Relaxed structures from a DFT study of N on O's site in a stack of amorphous Al2O3 between Mo(110) electrodes

They can include metastable forms and reference structures, such as a clean host or a free molecule. Learned potentials proposed many of the starting structures, and made any amorphous part.

A periodic cell (Al66Mo80NO98), relaxed in r2SCAN:
245
Lattice="10.3305 0 0 -0.961 10.8722 0 0.2817 -0.5914 27.2371" pbc="T T T"
Mo 1.276 0.698 0.032
Mo 8.757 4.167 0.034
Mo 0.841 6.114 0.049
Mo 3.206 8.166 0.006
Mo 5.49 10.538 0.05
Mo 8.953 1.396 0.056
Mo 3.655 2.78 0.072
Mo 6.116 4.936 0.097
Mo 8.554 6.833 0.058
Mo 7.046 8.611 2.131
Mo 1.789 9.934 2.149
Mo 7.801 0.466 2.19
Mo 5.123 1.149 2.186
Mo 2.507 1.786 2.158
Mo -0.112 2.477 2.197
Mo 7.545 3.144 2.207
Mo 4.907 3.862 2.172
Mo 2.284 4.502 2.183
Mo -0.33 5.143 2.188
Mo 7.323 5.912 2.204
Mo 4.65 6.567 2.205
Mo 2.019 7.193 2.178
Mo -0.608 7.893 2.196
Mo 4.395 9.299 2.155
Mo -0.84 10.616 2.2
Mo 3.949 0.109 4.399
Mo 1.327 0.74 4.422
Mo 8.998 1.445 4.429
Mo 6.356 2.141 4.406
Mo 3.709 2.808 4.419
Mo 1.088 3.455 4.389
Mo 8.764 4.169 4.424
Mo 6.112 4.848 4.427
Mo 3.478 5.517 4.411
Mo 0.845 6.186 4.41
Mo 8.515 6.887 4.383
Mo 5.86 7.586 4.41
Mo 3.226 8.259 4.414
Mo 0.609 8.907 4.422
Mo 8.274 9.604 4.427
Mo 5.631 10.295 4.402
Mo 7.811 0.443 6.65
Mo 5.172 1.104 6.64
Mo -0.097 2.455 6.631
Mo 7.609 3.168 6.649
Mo -0.304 5.14 6.604
Mo 7.312 5.859 6.618
Mo 4.696 6.585 6.623
Mo -0.576 7.883 6.639
Mo 7.059 8.616 6.626
Mo 4.417 9.278 6.638
Mo -0.848 10.626 6.623
Mo 2.533 1.789 6.672
Mo 4.955 3.824 6.667
Mo 2.308 4.507 6.652
Mo 2.046 7.195 6.676
Mo 1.788 9.913 6.667
Mo 8.585 6.824 8.639
Mo 5.818 7.553 8.739
Mo 3.953 0.047 8.824
Mo 9.201 1.451 8.801
Mo 3.426 5.374 8.765
Mo 0.554 8.948 8.774
Mo 1.404 0.711 8.906
Mo 6.369 2.083 8.886
Mo 3.75 2.711 8.88
Mo 1.027 3.503 8.907
Mo 8.825 4.212 8.861
Mo 6.008 4.939 8.882
Mo 3.221 8.158 8.858
Mo 8.287 9.572 8.93
Mo 5.692 10.385 8.903
Mo 0.816 6.187 9.007
O 7.199 3.711 9.987
O 9.825 3.028 10.305
O 2.081 4.889 10.358
O 1.42 7.737 10.354
O 4.439 7.83 10.698
O 3.965 0.002 11.048
Al 7.822 0.63 11.038
O 1.241 0.983 11.012
Al 8.316 7.753 11.023
Al 4.976 1.554 11.14
O 3.573 2.653 11.101
Al 4.411 9.613 11.112
Al 9.449 10.45 11.097
O 5.55 5.053 11.155
Al 5.351 6.677 11.641
Al 6.941 4.07 11.746
Al 2.503 3.84 11.793
O 7.956 2.265 11.941
Al 2.461 0.209 12.04
Al 0.835 7.963 12.036
O 8.542 4.779 12.147
O 6.962 7.304 12.051
O 0.419 9.649 12.099
Al 9.568 3.265 12.223
O 9.06 -0.056 12.252
O 9.539 7.304 12.318
O 0.923 3.755 12.599
O 5.759 1.223 12.749
O 4.099 9.474 12.874
O 4.901 6.963 13.342
O 6.266 3.649 13.378
O 3.233 4.235 13.393
Al 8.99 5.942 13.389
O 1.92 7.598 13.398
N 2.98 0.413 13.72
Al 7.342 2.207 13.651
Al 4.76 0.188 13.788
Al 6.605 7.448 13.81
Al 3.603 8.071 13.779
O 9.008 2.993 14.035
Al 7.877 10.435 13.953
O 6.975 9.022 14.24
Al 4.745 3.841 14.299
Al 1.558 4.467 14.254
O 0.141 5.745 14.301
O 7.622 6.187 14.522
O 7.712 0.785 14.66
O 10.361 -0.206 14.858
Al 1.837 -0.142 14.975
Al 1.133 7.091 15.089
O 4.628 2.419 15.298
O 1.024 3.219 15.342
O 5.165 5.236 15.346
O 4.414 10.49 15.328
O 2.35 5.768 15.37
O 3.788 7.99 15.555
O 1.245 9.034 15.624
Al 9.544 3.342 15.73
Al 3.895 6.247 16.021
Al 6.944 -0.001 16.097
Al 6.81 5.418 16.143
O 1.992 1.068 16.305
O 7.863 3.894 16.262
Al 3.667 1.642 16.508
Al 9.885 0.013 16.565
O 0.329 7.018 16.742
Al 3.654 9.489 16.668
O 7.447 9.967 16.683
O 9.73 1.773 16.898
O 6.744 6.955 17.043
Al 1.311 2.68 17.109
O 6.793 1.286 17.309
O 0.124 4.134 17.312
Al 0.72 8.631 17.359
O 4.242 0.293 17.479
Al 6.922 3.02 17.629
Al 6.756 8.581 17.633
O 5.217 9.563 17.589
O -0.344 10.019 17.606
O 3.066 2.873 17.707
O 5.968 4.468 17.705
O 4.015 6.304 17.721
Al 0.389 5.71 17.938
O 2.531 8.727 17.985
Al 5.682 0.367 18.618
Al 9.46 1.958 18.69
O 8.206 3.187 18.937
Al 5.263 5.603 18.859
O 1.736 6.212 18.991
Al 3.211 7.263 18.982
O 0.785 2.36 19.11
O 9.325 0.306 19.225
O 5.51 2.183 19.244
Al 3.926 2.975 19.247
O 0.337 8.466 19.205
O 9.574 5.95 19.273
O 7.353 8.592 19.32
Al -0.609 9.973 19.449
Al 2.122 9.672 19.589
Al 8.355 4.793 19.706
O 3.955 4.637 19.829
O 4.905 7.22 19.759
O 3.686 10.325 19.896
O 1.833 -0.035 20.034
O 6.868 0.294 20.045
O 6.699 5.388 20.07
Al 0.758 7.032 20.286
Al 7.36 10.167 20.392
Al 1.538 1.637 20.524
O 2.347 8.183 20.545
Al 6.434 7.625 20.622
O 3.209 2.159 20.685
Al 6.487 1.89 20.874
O 9.002 9.852 21.169
Al 4.686 10.097 21.342
O 9.021 4.571 21.384
Al 3.213 5.064 21.401
O 8.086 1.989 21.515
O 6.238 9.19 21.457
O 5.643 3.329 21.614
O -0.366 7.476 21.634
O 1.898 6.165 21.67
Al 6.171 5.017 21.927
O 0.547 2.059 21.986
O 7.275 6.658 22.019
O 5.372 0.873 22.141
Al 9.303 2.971 22.13
O 4.6 5.877 22.138
Al 4.183 2.456 22.234
Al 8.982 6.161 22.162
Al 2.614 7.748 22.335
O 3.868 8.995 22.488
O 2.931 3.772 22.571
Al -0.486 9.082 22.58
O 1.356 -0.272 23.435
O 1.208 8.32 23.489
O 8.377 8.876 23.649
Al 0.66 1.329 23.67
O 9.246 3.485 23.817
O 6.15 4.748 23.775
O 8.932 6.149 23.906
Al 5.475 0.728 24.048
O 4.368 2.198 24.011
Al 4.757 5.999 23.951
O 5.825 7.43 24.038
O 5.737 10.249 23.993
O 9.277 0.947 24.074
O 3.306 7.157 24.063
Al 7.574 7.311 24.121
Al 4.591 8.798 24.186
Al 7.468 10.278 24.244
Al 2.369 3.943 24.264
O 1.159 5.297 24.453
O 6.702 1.974 24.715
O 1.476 2.491 24.721
Al 1.496 9.823 24.698
O 3.296 10.266 24.694
Al 5.464 3.434 24.855
O 3.889 4.678 24.912
Al 9.738 4.871 24.908
Al 1.654 7.025 24.86
Al 8.447 2.348 24.983
O 7.75 7.409 25.939
O 4.907 8.485 26.032
O 7.523 10.13 26.002
Mo 1.3 2.78 27.048
Mo 4.179 -0.394 27.078
Mo 3.776 4.969 27.115
Mo 0.882 8.355 27.15
Mo 6.578 1.68 27.164
Mo 6.105 7.029 27.197
Mo 8.613 8.915 27.216

A periodic cell (Al66Mo80NO98), relaxed in r2SCAN:
245
Lattice="10.3305 0 0 -0.961 10.8722 0 0.2817 -0.5914 27.2371" pbc="T T T"
Mo 1.268 0.709 0.026
Mo 8.747 4.176 0.033
Mo 3.194 8.172 0.004
Mo 8.945 1.402 0.061
Mo 3.647 2.788 0.071
Mo 6.111 4.949 0.1
Mo 0.83 6.124 0.051
Mo 8.547 6.844 0.059
Mo 5.484 10.55 0.05
Mo 7.034 8.624 2.129
Mo 1.776 9.948 2.145
Mo 7.789 0.478 2.189
Mo 5.111 1.163 2.184
Mo 2.495 1.8 2.155
Mo -0.123 2.489 2.195
Mo 7.533 3.157 2.206
Mo 4.895 3.876 2.171
Mo 2.272 4.516 2.181
Mo -0.343 5.157 2.188
Mo 7.311 5.926 2.203
Mo 4.638 6.582 2.202
Mo 2.006 7.209 2.176
Mo -0.621 7.906 2.195
Mo 4.384 9.313 2.15
Mo -0.851 10.629 2.198
Mo 3.934 0.125 4.392
Mo 1.312 0.757 4.417
Mo 8.984 1.462 4.424
Mo 6.341 2.158 4.4
Mo 3.694 2.826 4.414
Mo 1.073 3.473 4.382
Mo 8.749 4.186 4.418
Mo 6.096 4.867 4.422
Mo 3.462 5.537 4.405
Mo 0.83 6.205 4.405
Mo 8.499 6.905 4.379
Mo 5.844 7.605 4.404
Mo 3.21 8.277 4.408
Mo 0.594 8.925 4.417
Mo 8.259 9.621 4.423
Mo 5.615 10.312 4.399
Mo 7.791 0.461 6.646
Mo 5.154 1.124 6.63
Mo -0.117 2.477 6.62
Mo 7.589 3.189 6.639
Mo 2.288 4.53 6.641
Mo -0.323 5.162 6.595
Mo 7.292 5.883 6.607
Mo 4.674 6.61 6.615
Mo -0.594 7.904 6.633
Mo 7.04 8.638 6.622
Mo 4.399 9.302 6.631
Mo -0.866 10.644 6.616
Mo 2.514 1.81 6.657
Mo 4.938 3.848 6.653
Mo 2.027 7.218 6.67
Mo 1.773 9.931 6.659
Mo 8.566 6.849 8.626
Mo 3.412 5.406 8.749
Mo 5.798 7.585 8.729
Mo 3.931 0.072 8.812
Mo 9.174 1.475 8.783
Mo 3.73 2.743 8.848
Mo 8.796 4.234 8.842
Mo 0.54 8.967 8.77
Mo 1.376 0.73 8.877
Mo 6.35 2.111 8.871
Mo 0.997 3.527 8.889
Mo 5.989 4.979 8.87
Mo 3.201 8.19 8.864
Mo 8.265 9.594 8.925
Mo 5.659 10.415 8.905
Mo 0.795 6.218 8.998
O 7.168 3.748 9.975
O 9.778 3.037 10.281
O 2.057 4.941 10.322
O 1.428 7.766 10.348
O 4.446 7.913 10.703
O 3.916 0.072 11.025
Al 7.812 0.641 11.012
O 1.181 1.011 10.962
O 3.551 2.719 11.024
Al 8.365 7.756 11.017
Al 4.939 1.606 11.134
O 5.528 5.106 11.143
Al 9.432 10.449 11.089
Al 4.345 9.685 11.16
Al 5.376 6.743 11.612
Al 2.479 3.881 11.739
Al 6.906 4.11 11.738
O 7.879 2.284 11.903
Al 2.408 0.279 11.998
O 7.004 7.321 12.031
Al 0.876 7.991 12.053
O 0.446 9.678 12.079
O 9.067 0.024 12.241
Al 9.518 3.273 12.184
O 8.517 4.795 12.152
O 9.586 7.304 12.312
O 0.884 3.8 12.505
O 5.652 1.281 12.769
O 3.878 9.578 12.906
O 3.21 4.25 13.348
O 4.936 7.061 13.298
O 6.224 3.673 13.365
Al 9.018 5.956 13.384
O 1.944 7.56 13.407
N 2.819 0.834 13.628
Al 7.25 2.196 13.606
Al 4.561 0.341 13.828
Al 6.642 7.5 13.792
Al 3.611 8.108 13.812
O 8.947 2.941 13.998
Al 7.868 10.561 13.954
Al 1.548 4.49 14.178
O 7.092 9.064 14.193
Al 4.708 3.845 14.29
O 0.162 5.715 14.312
O 7.644 6.218 14.504
O 7.577 0.788 14.639
Al 1.482 1.272 14.728
O 10.33 0.178 14.827
O 0.963 3.009 14.986
Al 1.212 7.077 15.134
O 5.198 -0.314 15.329
O 4.543 2.455 15.345
O 5.201 5.216 15.323
O 2.386 5.707 15.383
O 4.012 7.939 15.539
Al 9.567 3.272 15.685
O 1.665 8.81 15.787
Al 3.949 6.226 16.016
Al 6.838 -0.032 16.088
Al 6.85 5.447 16.097
O 7.937 3.932 16.251
O 1.975 1.303 16.432
Al 9.914 0.015 16.56
Al 3.439 9.43 16.566
O 7.443 9.995 16.641
Al 3.705 1.672 16.651
O 0.262 6.99 16.713
O 9.709 1.786 16.957
O 6.724 6.966 16.998
O 0.358 4.123 17.124
O 6.727 1.303 17.284
Al 0.773 8.582 17.346
Al 1.366 2.678 17.468
O 5.178 9.594 17.492
O -0.272 10.003 17.536
O 4.162 0.262 17.575
Al 6.98 3.029 17.557
Al 6.719 8.595 17.58
O 6.004 4.448 17.71
O 3.999 6.228 17.726
O 3.125 2.887 17.891
Al 0.399 5.693 17.893
O 2.574 8.685 18.093
Al 5.681 0.313 18.625
Al 9.392 1.88 18.746
O 8.207 3.17 18.91
Al 5.254 5.563 18.858
O 1.725 6.185 18.999
Al 3.213 7.216 18.977
O 9.341 0.213 19.177
O 0.729 2.356 19.192
O 9.551 5.841 19.182
O 0.271 8.385 19.156
O 5.529 2.104 19.33
O 7.306 8.54 19.281
Al 4.002 2.938 19.395
Al -0.575 9.92 19.396
Al 2.192 9.69 19.596
Al 8.328 4.762 19.703
O 4.87 7.183 19.767
O 3.989 4.614 19.895
O 1.848 -0.051 19.982
O 3.747 10.293 19.951
O 6.921 0.239 20.05
O 6.693 5.412 20.082
Al 0.775 7.041 20.289
Al 7.382 10.07 20.366
Al 1.549 1.585 20.581
Al 6.427 7.548 20.603
O 2.265 8.217 20.6
O 3.215 2.104 20.771
Al 6.515 1.834 20.898
O 9.036 9.812 21.137
O 8.148 1.985 21.435
O 9.023 4.557 21.376
Al 3.237 5.065 21.448
Al 4.744 10.056 21.383
O 6.272 9.114 21.461
O 5.677 3.3 21.645
O -0.372 7.434 21.627
O 1.922 6.16 21.68
O 0.562 2.04 22.013
Al 6.184 4.995 21.972
Al 9.325 2.963 22.13
O 7.279 6.619 22.052
O 5.427 0.847 22.171
O 4.625 5.866 22.176
Al 8.987 6.129 22.18
Al 4.211 2.44 22.287
Al 2.604 7.751 22.352
O 3.888 8.965 22.504
O 2.958 3.765 22.605
Al -0.474 9.054 22.571
O 1.367 -0.285 23.429
O 1.198 8.305 23.497
O 8.389 8.865 23.641
Al 0.668 1.309 23.694
O 9.244 3.477 23.812
O 6.156 4.724 23.812
O 8.943 6.138 23.923
O 4.382 2.168 24.045
Al 4.763 5.984 23.987
O 5.749 10.22 23.995
Al 5.494 0.701 24.076
O 9.279 0.937 24.068
O 3.303 7.145 24.084
Al 7.579 7.3 24.118
O 5.829 7.411 24.066
Al 4.595 8.775 24.202
Al 7.48 10.263 24.245
Al 2.369 3.938 24.29
O 1.157 5.287 24.46
O 6.718 1.953 24.722
O 1.476 2.483 24.734
Al 1.496 9.815 24.709
O 3.301 10.248 24.698
Al 5.475 3.411 24.887
O 3.892 4.661 24.936
Al 9.738 4.856 24.92
Al 1.648 7.017 24.872
Al 8.458 2.34 24.989
O 7.751 7.419 25.939
O 4.905 8.487 26.042
O 7.522 10.138 26.003
Mo 4.17 -0.384 27.08
Mo 1.289 2.791 27.056
Mo 3.763 4.981 27.125
Mo 0.872 8.365 27.149
Mo 6.572 1.69 27.168
Mo 6.099 7.039 27.197
Mo 8.607 8.924 27.217

A periodic cell (Al66Mo80NO98), relaxed in r2SCAN:
245
Lattice="10.3305 0 0 -0.961 10.8722 0 0.2817 -0.5914 27.2371" pbc="T T T"
Mo 1.26 0.713 0.025
Mo 8.743 4.179 0.036
Mo 0.828 6.136 0.04
Mo 8.544 6.843 0.049
Mo 5.466 10.547 0.046
Mo 8.939 1.407 0.058
Mo 3.638 2.796 0.07
Mo 6.106 4.949 0.092
Mo 7.027 8.627 2.121
Mo 4.377 9.318 2.15
Mo 1.768 9.953 2.146
Mo 7.778 0.482 2.192
Mo 5.102 1.163 2.186
Mo 2.486 1.804 2.159
Mo -0.134 2.489 2.197
Mo 7.524 3.157 2.205
Mo 4.887 3.873 2.17
Mo 2.262 4.516 2.177
Mo -0.35 5.157 2.184
Mo 7.3 5.924 2.202
Mo 4.631 6.584 2.195
Mo 2 7.213 2.17
Mo -0.63 7.908 2.192
Mo -0.861 10.633 2.197
Mo 3.922 0.121 4.4
Mo 1.297 0.763 4.429
Mo 8.97 1.457 4.434
Mo 6.33 2.154 4.412
Mo 3.681 2.822 4.419
Mo 1.055 3.472 4.392
Mo 8.74 4.178 4.423
Mo 6.088 4.861 4.419
Mo 3.452 5.53 4.406
Mo 0.812 6.211 4.395
Mo 8.483 6.91 4.371
Mo 5.834 7.6 4.405
Mo 3.201 8.276 4.412
Mo 0.578 8.93 4.414
Mo 8.243 9.624 4.425
Mo 5.607 10.306 4.398
Mo 5.156 1.103 6.633
Mo 2.265 4.543 6.631
Mo -0.359 5.169 6.575
Mo 7.274 5.868 6.61
Mo 4.669 6.603 6.612
Mo 2.002 7.23 6.641
Mo -0.621 7.916 6.621
Mo 7.035 8.638 6.628
Mo 4.396 9.282 6.639
Mo -0.877 10.649 6.635
Mo 7.794 0.458 6.675
Mo 2.493 1.814 6.685
Mo -0.132 2.48 6.668
Mo 7.572 3.182 6.659
Mo 4.912 3.834 6.687
Mo 1.759 9.945 6.666
Mo 8.52 6.84 8.622
Mo 3.381 5.455 8.735
Mo 3.9 0.071 8.803
Mo 9.157 1.413 8.836
Mo 3.728 2.771 8.815
Mo 5.79 7.555 8.751
Mo 3.185 8.113 8.83
Mo 0.501 8.987 8.772
Mo 6.302 2.087 8.916
Mo 0.991 3.617 8.877
Mo 8.799 4.217 8.864
Mo 6.003 4.911 8.895
Mo 0.702 6.263 8.901
Mo 5.678 10.396 8.932
Mo 1.353 0.698 8.96
Mo 8.261 9.596 8.979
O 7.205 3.662 9.998
O 2.725 4.069 10.227
O 9.839 3.051 10.296
O 1.327 7.759 10.357
O 4.385 7.68 10.679
Al 4.939 1.353 11.04
Al 8.293 7.722 11.033
O 2.957 10.611 10.996
O 1.217 0.909 11.099
Al 4.401 9.461 11.098
O 5.544 4.934 11.198
Al 7.57 0.618 11.336
Al 9.422 10.423 11.25
Al 5.339 6.568 11.648
O 3.524 2.056 11.842
Al 6.95 3.957 11.77
Al 2.678 3.56 11.928
O 8.033 2.291 12.033
O 6.924 7.275 12.035
Al 0.81 7.967 12.046
Al 2.638 0.463 12.097
O 8.539 4.763 12.129
Al 9.656 3.308 12.165
O 8.965 -0.114 12.309
O 9.526 7.274 12.32
O 0.379 9.661 12.447
O 5.974 0.824 12.466
O 1.029 3.762 12.547
O 4.186 9.291 12.861
O 1.923 7.5 13.335
O 6.287 3.491 13.429
O 3.312 4.232 13.44
Al 8.994 5.901 13.386
O 4.904 6.831 13.357
Al 4.951 0.006 13.755
N 3.149 0.175 13.831
Al 7.629 2.374 13.821
Al 6.588 7.41 13.803
Al 3.592 7.933 13.762
O 9.21 3.122 14.048
Al 7.863 10.394 14.043
Al 1.631 4.448 14.249
O 0.136 5.665 14.307
O 6.969 8.973 14.254
Al 0.782 10.08 14.296
Al 4.778 3.768 14.376
O 7.625 6.149 14.488
O 10.443 -0.231 14.71
O 7.798 0.866 14.67
Al 1.085 6.968 15.118
O 4.53 2.344 15.305
O 2.393 5.762 15.347
O 4.646 10.44 15.305
O 1.139 3.249 15.399
O 5.209 5.191 15.385
O 3.807 7.977 15.539
O 1.035 8.768 15.469
Al 9.662 3.412 15.783
Al 3.933 6.227 16.022
Al 7.107 0.066 16.147
Al 6.866 5.463 16.146
O 7.902 3.891 16.196
Al 3.484 1.49 16.408
Al 10.359 0.183 16.454
O 1.752 1.037 16.516
Al 3.829 9.48 16.639
O 7.662 10.095 16.604
O 0.351 6.905 16.805
O 9.699 1.829 16.878
O 6.86 7.045 16.951
Al 1.337 2.707 17.21
O 6.819 1.338 17.33
O 0.145 4.145 17.347
Al 0.731 8.546 17.33
O 4.27 0.234 17.375
Al 6.966 8.678 17.544
Al 6.99 3.061 17.594
O 5.371 9.607 17.584
O -0.35 9.885 17.607
O 3.095 2.819 17.696
O 6.096 4.543 17.72
O 4.054 6.277 17.722
O 2.564 8.693 17.912
Al 0.428 5.678 18.034
Al 5.692 0.392 18.583
Al 9.453 1.929 18.662
O 8.227 3.187 18.94
Al 5.276 5.575 18.892
O 1.795 6.173 19.046
Al 3.251 7.261 18.967
O 0.768 2.382 19.127
Al 3.913 2.93 19.24
O 0.41 8.428 19.226
O 9.367 0.308 19.258
O 5.495 2.166 19.265
O 9.609 5.927 19.35
O 7.445 8.61 19.293
Al -0.611 9.91 19.429
Al 2.116 9.642 19.538
Al 8.369 4.773 19.734
O 3.977 4.6 19.828
O 4.946 7.203 19.751
O 3.687 10.316 19.835
O 1.831 -0.059 20.001
O 6.873 0.293 20.036
O 6.718 5.372 20.101
Al 0.816 7.021 20.33
Al 7.383 10.184 20.39
Al 1.518 1.602 20.515
O 2.415 8.174 20.532
Al 6.487 7.634 20.579
O 3.187 2.139 20.69
Al 6.482 1.885 20.871
O 9.022 9.832 21.178
Al 4.694 10.093 21.29
O 9.01 4.552 21.416
Al 3.227 5.059 21.392
O 6.251 9.185 21.419
O 8.072 1.969 21.543
O 5.647 3.324 21.629
O 1.924 6.172 21.698
O -0.331 7.47 21.659
Al 6.185 5.014 21.932
O 0.543 2.042 21.992
O 7.298 6.677 22.018
O 5.363 0.86 22.122
Al 9.299 2.949 22.141
O 4.609 5.87 22.139
Al 4.176 2.448 22.22
Al 8.999 6.16 22.16
Al 2.655 7.757 22.332
O 3.895 9.01 22.482
O 2.93 3.77 22.563
Al -0.469 9.083 22.585
O 1.368 -0.266 23.449
O 1.237 8.333 23.491
Al 0.668 1.332 23.677
O 8.396 8.882 23.661
O 9.255 3.478 23.829
O 6.16 4.751 23.784
Al 4.768 6.001 23.949
O 8.94 6.149 23.908
Al 5.481 0.724 24.02
O 4.368 2.192 23.997
O 5.834 7.431 24.034
O 5.751 10.253 23.987
O 9.287 0.948 24.091
O 3.324 7.165 24.064
Al 7.583 7.315 24.103
Al 4.611 8.804 24.177
Al 7.479 10.279 24.246
Al 2.372 3.948 24.252
O 1.165 5.302 24.459
O 6.698 1.972 24.717
O 1.48 2.501 24.73
Al 1.515 9.829 24.694
O 3.31 10.271 24.695
Al 5.457 3.429 24.841
Al 1.667 7.033 24.849
O 3.891 4.677 24.906
Al 9.742 4.874 24.904
Al 8.442 2.348 24.984
O 7.746 7.418 25.934
O 4.915 8.483 26.027
O 7.508 10.142 26.008
Mo 1.289 2.796 27.045
Mo 4.157 -0.372 27.08
Mo 3.763 4.983 27.112
Mo 0.869 8.374 27.142
Mo 6.563 1.691 27.164
Mo 6.095 7.038 27.189
Mo 3.475 7.594 27.233
Mo 8.6 8.927 27.215
